Relaxed structures: Fm-3m NaF(100) on Immm K2PtS2(001)

5 cells of NaF(100) on 2 of K2PtS2(001), with [031] along [010]; the film is strained by +0.4% and −1.8% in the plane and +0.5% along its normal. The learned potential PET-MAD placed the film on the substrate, for up to three pairs of terminations. DFT then relaxed up to 6 Å on each side of the interface, with the rest of the substrate held and the rest of the film rigid, and the same atoms of each slab alone.

The interface (40 F, 20 K, 40 Na, 10 Pt and 20 S atoms), relaxed in r2SCAN+rVV10:
130
Lattice="0 7.0572 0 -7.2203 0 0 0 0 53.76" pbc="T T F"
K -5.413 3.534 6.74
K -1.803 3.534 6.74
Pt -5.419 0.002 8.259
Pt -1.809 0.002 8.259
S -3.614 1.531 8.264
S -0.004 1.531 8.264
S -3.614 5.529 8.267
S -0.004 5.529 8.267
K -5.421 3.529 10.152
K -1.811 3.529 10.152
K -7.219 0 11.148
K -3.609 0 11.148
S -5.415 1.993 12.968
S -1.805 1.993 12.968
Pt -3.61 3.529 12.968
Pt 0 3.529 12.968
S -5.415 5.064 12.968
S -1.805 5.064 12.968
K -3.61 0 14.759
K 0 0 14.759
K -5.415 3.529 15.83
K -1.805 3.529 15.83
Pt -5.415 0 17.621
Pt -1.805 0 17.621
S -3.61 1.536 17.621
S 0 1.536 17.621
S -3.61 5.522 17.621
S 0 5.522 17.621
K -5.415 3.529 19.412
K -1.805 3.529 19.412
K -3.61 0 20.484
K 0 0 20.484
S -5.415 1.993 22.275
S -1.805 1.993 22.275
Pt -3.61 3.529 22.275
Pt 0 3.529 22.275
S -5.415 5.064 22.275
S -1.805 5.064 22.275
K -3.608 0.001 24.114
K -0.002 0.002 24.111
K -5.416 3.53 25.11
K -1.807 3.53 25.083
Pt -5.418 0.004 27.006
Pt -1.808 0.004 27
S -7.218 1.527 26.97
S -3.616 1.524 26.982
S -3.619 5.537 26.978
S -0.001 5.541 26.975
K -1.806 3.531 28.355
K -5.422 3.534 28.5
Na -5.433 0.017 30.454
Na -2.567 1.361 30.849
F -4.718 2.219 30.822
F -6.146 4.875 30.819
Na -1.078 5.735 30.841
F -1.822 3.548 30.894
F -0.365 0.742 30.968
F -3.28 6.356 30.97
Na -6.904 2.787 31.096
Na -3.959 4.31 31.089
F -5.433 0.02 33.219
Na -0.368 0.705 33.228
F -2.538 1.446 33.199
Na -4.709 2.105 33.21
Na -6.157 4.992 33.209
F -1.107 5.651 33.198
Na -3.278 6.391 33.228
F -6.871 2.855 33.277
Na -1.823 3.549 33.253
F -3.996 4.242 33.274
Na -5.433 0.022 35.529
F -0.382 0.725 35.528
Na -2.544 1.433 35.525
F -4.707 2.134 35.53
Na -6.871 2.844 35.543
F -1.824 3.55 35.538
Na -3.996 4.255 35.542
F -6.16 4.966 35.53
Na -1.103 5.665 35.524
F -3.265 6.375 35.528
F -5.434 0.022 37.829
Na -0.38 0.728 37.829
F -2.546 1.433 37.829
Na -4.712 2.139 37.829
F -6.878 2.845 37.829
Na -1.824 3.551 37.829
F -3.99 4.256 37.829
Na -6.156 4.962 37.829
F -1.102 5.668 37.829
Na -3.268 6.373 37.829
Na -5.434 0.022 40.113
F -0.38 0.728 40.113
Na -2.546 1.433 40.113
F -4.712 2.139 40.113
Na -6.878 2.845 40.113
F -1.824 3.551 40.113
Na -3.99 4.256 40.113
F -6.156 4.962 40.113
Na -1.102 5.668 40.113
F -3.268 6.373 40.113
F -5.434 0.022 42.397
Na -0.38 0.728 42.397
F -2.546 1.433 42.397
Na -4.712 2.139 42.397
F -6.878 2.845 42.397
Na -1.824 3.551 42.397
F -3.99 4.256 42.397
Na -6.156 4.962 42.397
F -1.102 5.668 42.397
Na -3.268 6.373 42.397
Na -5.428 0.025 44.696
F -0.374 0.732 44.69
Na -2.54 1.437 44.696
F -4.706 2.144 44.69
Na -6.872 2.848 44.696
F -1.818 3.555 44.69
Na -3.984 4.26 44.696
F -6.15 4.967 44.69
Na -1.096 5.671 44.696
F -3.262 6.378 44.69
F -5.433 0.022 47.012
Na -0.379 0.727 46.975
F -2.545 1.433 47.012
Na -4.711 2.138 46.975
F -6.877 2.845 47.012
Na -1.823 3.549 46.975
F -3.989 4.256 47.012
Na -6.155 4.961 46.975
F -1.101 5.668 47.012
Na -3.267 6.372 46.975

The strained slab of Fm-3m NaF(100) alone (40 F and 40 Na atoms), relaxed in r2SCAN+rVV10:
80
Lattice="0 7.0572 0 -7.2203 0 0 0 0 30.24" pbc="T T F"
Na -5.434 0.022 7.102
F -0.379 0.728 7.087
Na -2.545 1.434 7.103
F -4.712 2.139 7.088
Na -6.878 2.846 7.107
F -1.824 3.55 7.088
Na -3.99 4.255 7.106
F -6.156 4.962 7.088
Na -1.103 5.666 7.104
F -3.268 6.373 7.087
F -5.435 0.023 9.393
Na -0.38 0.728 9.387
F -2.546 1.434 9.393
Na -4.712 2.139 9.39
F -6.879 2.846 9.394
Na -1.825 3.551 9.392
F -3.991 4.257 9.394
Na -6.158 4.963 9.39
F -1.103 5.669 9.393
Na -3.27 6.374 9.388
Na -5.435 0.023 11.688
F -0.38 0.729 11.689
Na -2.546 1.434 11.689
F -4.712 2.14 11.689
Na -6.878 2.846 11.691
F -1.824 3.552 11.689
Na -3.991 4.257 11.691
F -6.157 4.963 11.689
Na -1.103 5.669 11.689
F -3.269 6.375 11.689
F -5.435 0.024 13.985
Na -0.381 0.729 13.985
F -2.547 1.435 13.985
Na -4.713 2.141 13.985
F -6.879 2.846 13.985
Na -1.825 3.552 13.985
F -3.991 4.258 13.985
Na -6.157 4.964 13.985
F -1.103 5.669 13.985
Na -3.269 6.375 13.985
Na -5.435 0.024 16.268
F -0.381 0.729 16.268
Na -2.547 1.435 16.268
F -4.713 2.141 16.268
Na -6.879 2.846 16.268
F -1.825 3.552 16.268
Na -3.991 4.258 16.268
F -6.157 4.964 16.268
Na -1.103 5.669 16.268
F -3.269 6.375 16.268
F -5.435 0.024 18.552
Na -0.381 0.729 18.552
F -2.547 1.435 18.552
Na -4.713 2.141 18.552
F -6.879 2.846 18.552
Na -1.825 3.552 18.552
F -3.991 4.258 18.552
Na -6.157 4.964 18.552
F -1.103 5.669 18.552
Na -3.269 6.375 18.552
F -0.375 0.734 20.845
F -4.707 2.145 20.845
F -1.819 3.557 20.845
F -6.151 4.968 20.845
F -3.263 6.38 20.845
Na -5.429 0.027 20.852
Na -2.541 1.438 20.852
Na -6.873 2.85 20.852
Na -3.985 4.261 20.852
Na -1.097 5.673 20.852
Na -0.38 0.728 23.131
Na -4.712 2.14 23.131
Na -1.824 3.551 23.131
Na -6.156 4.963 23.131
Na -3.268 6.374 23.131
F -5.434 0.024 23.168
F -2.546 1.435 23.168
F -6.878 2.847 23.168
F -3.99 4.258 23.168
F -1.102 5.669 23.168
